Relaxed surfaces of PbCrO4 (I41/a)

Miller indices refer to the conventional cell with roughly a = 5.3 Å, c = 11.9 Å. A slab's termination, or an adsorbate's site, needn't be the most stable one. Unless it was free, the lattice is the bulk crystal's, which may come from another functional.

A (001) slab (4 Cr, 16 O and 4 Pb atoms), relaxed in r2SCAN:
24
Lattice="5.2048 0 0 0 5.2048 0 0 0 25.5383" pbc="T T F"
O 4.585 0.128 7.276
O 0.62 2.475 7.276
Cr 0 1.301 8.196
Pb 2.602 3.904 8.261
O 1.256 0.649 9.106
O 3.948 1.953 9.106
O 1.264 3.307 10.264
O 3.941 4.501 10.264
Pb 2.602 1.301 11.145
Cr 0 3.904 11.169
O 4.642 2.685 12.096
O 0.563 5.122 12.096
O 2.039 2.685 13.442
O 3.165 5.122 13.442
Pb 0 1.301 14.394
Cr 2.602 3.904 14.369
O 3.867 3.307 15.274
O 1.338 4.501 15.274
O 3.859 0.649 16.432
O 1.346 1.953 16.432
Cr 2.602 1.301 17.342
Pb 0 3.904 17.278
O 1.983 0.128 18.262
O 3.222 2.475 18.262

A (101) slab (6 Cr, 24 O and 6 Pb atoms), relaxed in r2SCAN with the first 12 atoms held:
36
Lattice="5.2048 0 0 -2.6024 6.7135 0 0 0 27.6141" pbc="T T F"
Pb 1.301 6.122 12.008
O 0.063 1.64 12.316
O 1.882 3.587 12.422
O -0.72 4.747 12.91
Cr 1.301 2.261 13.207
O 2.539 1.19 13.387
O 2.665 6.184 14.227
Cr -1.301 5.113 14.407
O 0.72 2.627 14.704
O 3.323 3.787 15.192
O -0.063 5.734 15.298
Pb 3.904 1.252 15.606
O 0.521 3.275 7.264
Pb 3.998 1.449 7.402
O 1.828 5.563 7.582
O 1.901 0.177 8.143
Cr 1.486 4.136 8.248
O 2.918 3.239 8.485
O -0.129 1.371 9.415
Cr 1.255 0.413 9.607
O 0.773 4.363 9.723
O -1.819 5.738 10.354
O 2.394 1.115 10.54
Pb -1.25 3.29 10.753
Pb 1.25 4.084 16.861
O -2.394 6.259 17.074
O 1.819 1.636 17.26
O -0.773 3.011 17.891
Cr 1.347 0.248 18.007
O 0.129 6.004 18.199
O 2.287 4.135 19.129
Cr 3.719 3.239 19.366
O 0.702 0.484 19.471
O 3.377 1.811 20.032
Pb 1.207 5.925 20.212
O -0.521 4.099 20.35

A (112) slab (8 Cr, 32 O and 8 Pb atoms), relaxed in r2SCAN with the first 20 atoms held:
48
Lattice="7.2002 0 0 0 7.3607 0 0 0 27.0589" pbc="T T F"
O 1.365 1.385 11.311
Cr 7.119 0.92 11.948
O 6.093 2.206 11.878
Pb 3.519 2.76 11.948
Pb 7.119 4.6 11.948
Cr 3.519 6.441 11.948
O 4.545 5.154 12.017
O 2.073 5.976 12.584
O 4.07 0.366 12.816
O 0.05 0.455 13.522
O 1.506 3.225 13.536
O 4.687 3.314 14.242
O 6.684 5.065 14.475
O 4.212 5.887 15.042
Pb 5.238 0.92 15.111
Cr 1.638 2.76 15.111
Cr 5.238 4.6 15.111
Pb 1.638 6.441 15.111
O 2.664 1.474 15.181
O 0.192 2.295 15.748
O 5.169 3.117 7.326
O 1.34 3.453 7.906
O 3.293 5.176 8.302
O 0.786 6.037 8.679
Cr 5.431 2.756 8.833
Cr 1.827 4.715 8.804
Pb 1.713 1.126 8.886
O 6.556 1.521 8.912
Pb 5.498 6.326 8.923
O 4.019 2.194 9.516
O 5.925 4.143 9.666
O 1.873 4.177 10.385
O 3.402 6.926 10.387
O 6.55 6.99 11.08
O 2.207 4.051 15.979
O 5.355 4.115 16.672
O 6.884 6.864 16.674
O 2.832 6.898 17.393
O 4.737 1.486 17.543
O 2.201 2.16 18.147
Pb 3.258 4.715 18.136
Cr 3.326 0.925 18.226
Pb 7.044 2.554 18.173
Cr 6.93 6.326 18.255
O 0.77 5.004 18.38
O 5.464 5.865 18.757
O 0.217 0.227 19.153
O 3.588 0.563 19.733

A (103) slab (8 Cr, 32 O and 8 Pb atoms), relaxed in r2SCAN with the first 20 atoms held:
48
Lattice="5.2048 0 0 -2.6024 9.9625 0 0 0 28.1609" pbc="T T F"
O 2.665 8.652 11.788
O 3.323 3.265 12.11
Cr 3.904 4.805 12.06
O 2.665 5.831 12.418
O -0.063 7.742 12.51
O 1.882 0.345 12.818
Cr -1.301 8.767 12.868
O -0.063 4.92 13.14
Pb 1.301 2.766 13.676
O 4.484 1.127 13.805
O -1.882 8.367 14.356
Pb 1.301 6.727 14.485
O 2.665 4.573 15.021
Cr 3.904 0.727 15.293
O 0.72 9.149 15.343
O 2.665 1.752 15.651
O -0.063 3.663 15.743
Cr 3.904 4.688 16.101
O -0.72 6.228 16.051
O -0.063 0.841 16.373
O -0.643 9.495 7.43
Pb 4.02 1.157 7.508
O 0.531 2.712 8.16
O -1.829 7.473 8.75
Cr -1.325 9.001 8.826
O 5.1 0.011 9.111
O 2.928 2.061 9.245
Cr 1.483 2.952 9.464
O 1.84 4.518 9.586
O -0.196 9.128 10.008
Pb 1.373 6.77 10.516
O -0.715 5.217 10.613
O 0.763 2.416 10.831
Pb 3.916 0.856 11.253
Pb -1.313 8.637 16.908
O 1.839 7.078 17.33
O 3.318 4.276 17.548
Pb 1.229 2.723 17.645
O 2.799 0.365 18.153
O 0.762 4.975 18.575
Cr 1.12 6.541 18.697
O -0.326 7.432 18.916
O 2.707 9.482 19.05
Cr 3.927 0.493 19.335
O 4.432 2.021 19.411
O 2.071 6.781 20.001
Pb -1.418 8.336 20.653
O 0.643 9.961 20.731
